Relaxed crystal structures

Sr3CuNb2O9 (C2/m), relaxed in r2SCAN+U+rVV10:
{"group": "C2/m", "cell": {"a": 9.963, "b": 5.547, "c": 6.961, "beta": 93.12}, "sites": [["Sr", "2a", 0, 0, 0], ["Sr", "4i", 0.3319, 0, 0.6697], ["Cu", "2c", 0, 0, 0.5], ["Nb", "4i", 0.3414, 0, 0.1804], ["O", "2b", 0, 0.5, 0], ["O", "4e", 0.25, 0.25, 0], ["O", "4i", 0.1953, 0, 0.3427], ["O", "8j", 0.0655, 0.2468, 0.6817]]}

CuNb2O6 (P21/c), relaxed in r2SCAN+U+rVV10:
{"group": "P2_1/n", "cell": {"a": 4.726, "b": 4.731, "c": 9.168, "beta": 91.99}, "sites": [["Cu", "2a", 0, 0, 0], ["Nb", "4e", 1.0091, 0.9711, 0.3318], ["O", "4e", 0.3104, 0.3101, -0.0014], ["O", "4e", 0.2999, 0.3169, 0.3331], ["O", "4e", 0.7018, 0.721, 0.3171]]}

CuNb3O8 (P21/m), relaxed in r2SCAN+U+rVV10:
{"group": "P2_1/m", "cell": {"a": 3.77, "b": 9.023, "c": 10.606, "beta": 92.62}, "sites": [["Cu", "2d", 0.5, 0, 0.5], ["Nb", "2e", 0.7511, 0.25, 0.9878], ["Nb", "4f", 0.2238, 0.4388, 0.7632], ["O", "2e", 0.2437, 0.25, 0.9318], ["O", "4f", 0.7644, 0.4057, 0.0956], ["O", "4f", 0.7284, 0.4069, 0.8178], ["O", "2e", 0.2064, 0.25, 0.6789], ["O", "4f", 0.2182, 0.5568, 0.6291]]}

CuNbO3 (C2/m), relaxed in r2SCAN+U+rVV10:
{"group": "C2/m", "cell": {"a": 9.35, "b": 8.477, "c": 6.86, "beta": 81.8}, "sites": [["Cu", "8j", 0.3691, 0.161, 0.101], ["Nb", "4h", 0, 0.1914, 0.5], ["Nb", "4i", 0.227, 0, 0.7239], ["O", "4i", 0.1378, 0, 0.4539], ["O", "8j", 0.0723, 0.1682, 0.7629], ["O", "8j", 0.1403, 0.3365, 0.3874], ["O", "4i", 0.2857, 0, 0.976]]}

CuNbO3 (C2/m), relaxed in r2SCAN+U:
{"group": "C2/m", "cell": {"a": 9.458, "b": 8.485, "c": 7.225, "beta": 89.04}, "sites": [["Cu", "8j", 0.37, 0.1682, 0.0934], ["Nb", "4h", 0, 0.1927, 0.5], ["Nb", "4i", 0.2474, 0, 0.7044], ["O", "4i", 0.132, 0, 0.4588], ["O", "8j", 0.0962, 0.1688, 0.7455], ["O", "8j", 0.1291, 0.3368, 0.3925], ["O", "4i", 0.3172, 0, 0.9488]]}

SrCuO2 (Cmcm), relaxed in r2SCAN+U+rVV10:
{"group": "Cmcm", "cell": {"a": 3.544, "b": 16.282, "c": 3.901}, "sites": [["Sr", "4c", 0, 0.3313, 0.25], ["Cu", "4c", 0, 0.0614, 0.25], ["O", "4c", 0, 0.1793, 0.25], ["O", "4c", 0, 0.9443, 0.25]]}

Sr2CuO2(O2) (P-1), relaxed in r2SCAN+U+rVV10:
{"group": "P-1", "cell": {"a": 3.546, "b": 3.799, "c": 14.859, "alpha": 90.26, "beta": 96.54, "gamma": 91.7}, "sites": [["Sr", "2i", 0.0892, 0.2549, 0.1856], ["Sr", "2i", 0.3135, 0.2428, 0.6131], ["Cu", "2i", 0.4673, 0.2491, 0.9304], ["O", "2i", 0.1323, 0.2825, 0.3461], ["O", "2i", 0.2638, 0.2154, 0.442], ["O", "2i", 0.4051, 0.2439, 0.7981], ["O", "2i", 0.4716, 0.7489, 0.939]]}

SrO2 (I4/mmm), relaxed in r2SCAN+U+rVV10:
{"group": "I4/mmm", "cell": {"a": 3.524, "c": 6.625}, "sites": [["Sr", "2a", 0, 0, 0], ["O", "4e", 0, 0, 0.3877]]}

Sr5CuO3(O2)3 (P2/m), relaxed in r2SCAN+U+rVV10:
{"group": "P2/m", "cell": {"a": 3.492, "b": 3.701, "c": 16.468, "beta": 90.09}, "sites": [["Sr", "1a", 0, 0, 0], ["Sr", "2m", 0.0001, 0, 0.3854], ["Sr", "2n", 0.4966, 0.5, 0.2009], ["Cu", "1h", 0.5, 0.5, 0.5], ["O", "1g", 0.5, 0, 0.5], ["O", "2m", 0.0174, 0, 0.759], ["O", "2m", 0.0267, 0, 0.1522], ["O", "2n", 0.472, 0.5, 0.9551], ["O", "2n", 0.4992, 0.5, 0.3752]]}

Sr4CuO2(O2)3 (Cc), relaxed in r2SCAN+U+rVV10:
{"group": "Cc", "cell": {"a": 3.525, "b": 55.952, "c": 3.701, "beta": 91.09}, "sites": [["Cu", "4a", 0, 0.0187, 0.25], ["O", "4a", -0.0002, 0.0162, 0.75], ["O", "4a", -0.0001, 0.054, 0.2502], ["Sr", "4a", 0.5009, 0.0498, 0.7499], ["O", "4a", 0.4789, 0.0923, 0.7619], ["O", "4a", 0.54, 0.1181, 0.7235], ["Sr", "4a", -0.0003, 0.1038, 0.2492], ["Sr", "4a", 0.504, 0.1629, 0.7463], ["O", "4a", 0.0367, 0.1496, 0.2231], ["O", "4a", 0.9752, 0.1757, 0.2673], ["Sr", "4a", 0.005, 0.2209, 0.2458], ["O", "4a", 0.4747, 0.2079, 0.768], ["O", "4a", 0.5362, 0.234, 0.7229]]}

SrO2 (P2/c), relaxed in r2SCAN+U+rVV10:
{"group": "P2/c", "cell": {"a": 7.371, "b": 3.682, "c": 7.296, "beta": 119.73}, "sites": [["Sr", "2e", 0, 0.4457, 0.25], ["Sr", "2f", 0.5, 0.0616, 0.25], ["O", "4g", 0.1073, 0.9386, 0.079], ["O", "4g", 0.3953, 0.4343, 0.477]]}

Sr3CuO2(O2)2 (P21/c), relaxed in r2SCAN+U+rVV10:
{"group": "P2_1/c", "cell": {"a": 20.813, "b": 3.851, "c": 7.29, "beta": 94.37}, "sites": [["Cu", "4e", 0.0491, 0.2494, 0.0092], ["O", "4e", 0.0433, 0.7494, 0.0086], ["O", "4e", 0.1421, 0.2469, 0.0275], ["Sr", "4e", 0.1297, 0.7499, 0.7769], ["Sr", "4e", 0.2704, 0.1689, 0.0585], ["O", "4e", 0.2449, 0.8333, 0.7661], ["O", "4e", 0.303, 0.6606, 0.8545], ["Sr", "4e", 0.4242, 0.6688, 0.8529], ["O", "4e", 0.3932, 0.1687, 0.0613], ["O", "4e", 0.4538, 0.3302, 0.144]]}

Sr3CuO2(O2)2 (P21/c), relaxed in r2SCAN+U+rVV10:
{"group": "P2_1/c", "cell": {"a": 21.367, "b": 3.832, "c": 7.259, "beta": 103.76}, "sites": [["Cu", "4e", 0.0493, 0.2495, 0.0329], ["O", "4e", 0.0433, 0.7495, 0.0292], ["O", "4e", 0.1426, 0.2474, 0.0963], ["Sr", "4e", 0.1302, 0.7501, 0.8398], ["Sr", "4e", 0.2715, 0.1756, 0.1903], ["O", "4e", 0.2455, 0.8278, 0.8868], ["O", "4e", 0.3058, 0.6671, 0.9988], ["Sr", "4e", 0.4246, 0.8245, 0.0651], ["O", "4e", 0.3925, 0.3252, 0.2608], ["O", "4e", 0.4552, 0.1759, 0.3681]]}

Sr5CuO3(O2)3 (P2/c), relaxed in r2SCAN+U+rVV10:
{"group": "P2/c", "cell": {"a": 16.306, "b": 3.812, "c": 7.163, "beta": 101.88}, "sites": [["Sr", "2e", 0, 0.0687, 0.25], ["Sr", "4g", 0.2007, 0.4317, 0.109], ["Sr", "4g", 0.3849, 0, 0.4458], ["Cu", "2f", 0.5, 0.4979, 0.25], ["O", "2f", 0.5, 0.9978, 0.25], ["O", "4g", 0.0418, 0.4313, 0.5493], ["O", "4g", 0.1547, 0.9213, 0.3044], ["O", "4g", 0.2351, 0.0713, 0.408], ["O", "4g", 0.3738, 0.4971, 0.1921]]}

Sr3CuO2(O2)2 (P21/c), relaxed in r2SCAN+U:
{"group": "P2_1/c", "cell": {"a": 21.4, "b": 3.849, "c": 7.32, "beta": 103.75}, "sites": [["Cu", "4e", 0.0492, 0.2493, 0.033], ["O", "4e", 0.0433, 0.7494, 0.0295], ["O", "4e", 0.1423, 0.2469, 0.0963], ["Sr", "4e", 0.1301, 0.7506, 0.8394], ["Sr", "4e", 0.2715, 0.1722, 0.1903], ["O", "4e", 0.2458, 0.8314, 0.886], ["O", "4e", 0.3052, 0.6653, 0.9987], ["Sr", "4e", 0.4246, 0.8274, 0.0649], ["O", "4e", 0.3929, 0.3274, 0.2603], ["O", "4e", 0.4549, 0.1733, 0.3683]]}

Sr3CuO2(O2)2 (P21/c), relaxed in r2SCAN+U+rVV10:
{"group": "P2_1/c", "cell": {"a": 41.62, "b": 3.828, "c": 7.244, "beta": 93.91}, "sites": [["O", "4e", 0.0275, 0.7496, 0.1359], ["Sr", "4e", 0.032, 0.25, 0.3876], ["Cu", "4e", 0.0739, 0.7492, 0.154], ["O", "4e", 0.0765, 0.2492, 0.1551], ["O", "4e", 0.12, 0.7486, 0.1714], ["Cu", "4e", 0.1229, 0.2487, 0.1719], ["Sr", "4e", 0.1635, 0.7502, 0.9382], ["O", "4e", 0.1696, 0.2472, 0.1888], ["Sr", "4e", 0.2341, 0.1766, 0.2178], ["O", "4e", 0.2211, 0.8267, 0.9278], ["O", "4e", 0.2514, 0.6678, 0.0087], ["Sr", "4e", 0.3108, 0.8234, 0.0149], ["O", "4e", 0.2947, 0.3243, 0.2272], ["O", "4e", 0.3262, 0.1769, 0.3022], ["Sr", "4e", 0.3864, 0.3232, 0.3087], ["O", "4e", 0.3708, 0.8245, 0.521], ["O", "4e", 0.4021, 0.6755, 0.5965], ["Sr", "4e", 0.4621, 0.8232, 0.6029], ["O", "4e", 0.4464, 0.3244, 0.8152], ["O", "4e", 0.4778, 0.1757, 0.8907]]}

Sr3CuO2(O2)2 (P21/c), relaxed in r2SCAN+U+rVV10:
{"group": "P2_1/c", "cell": {"a": 20.514, "b": 3.886, "c": 7.19, "beta": 100.22}, "sites": [["Sr", "4e", 0.0655, 0.2502, 0.1574], ["O", "4e", 0.0571, 0.7578, 0.4052], ["Cu", "4e", 0.1523, 0.7644, 0.4441], ["O", "4e", 0.1574, 0.2693, 0.4578], ["Sr", "4e", 0.2649, 0.1725, 0.7268], ["O", "4e", 0.2455, 0.8346, 0.4278], ["O", "4e", 0.3017, 0.6406, 0.5327], ["Sr", "4e", 0.4229, 0.825, 0.5787], ["O", "4e", 0.3898, 0.3259, 0.779], ["O", "4e", 0.4538, 0.1751, 0.8769]]}
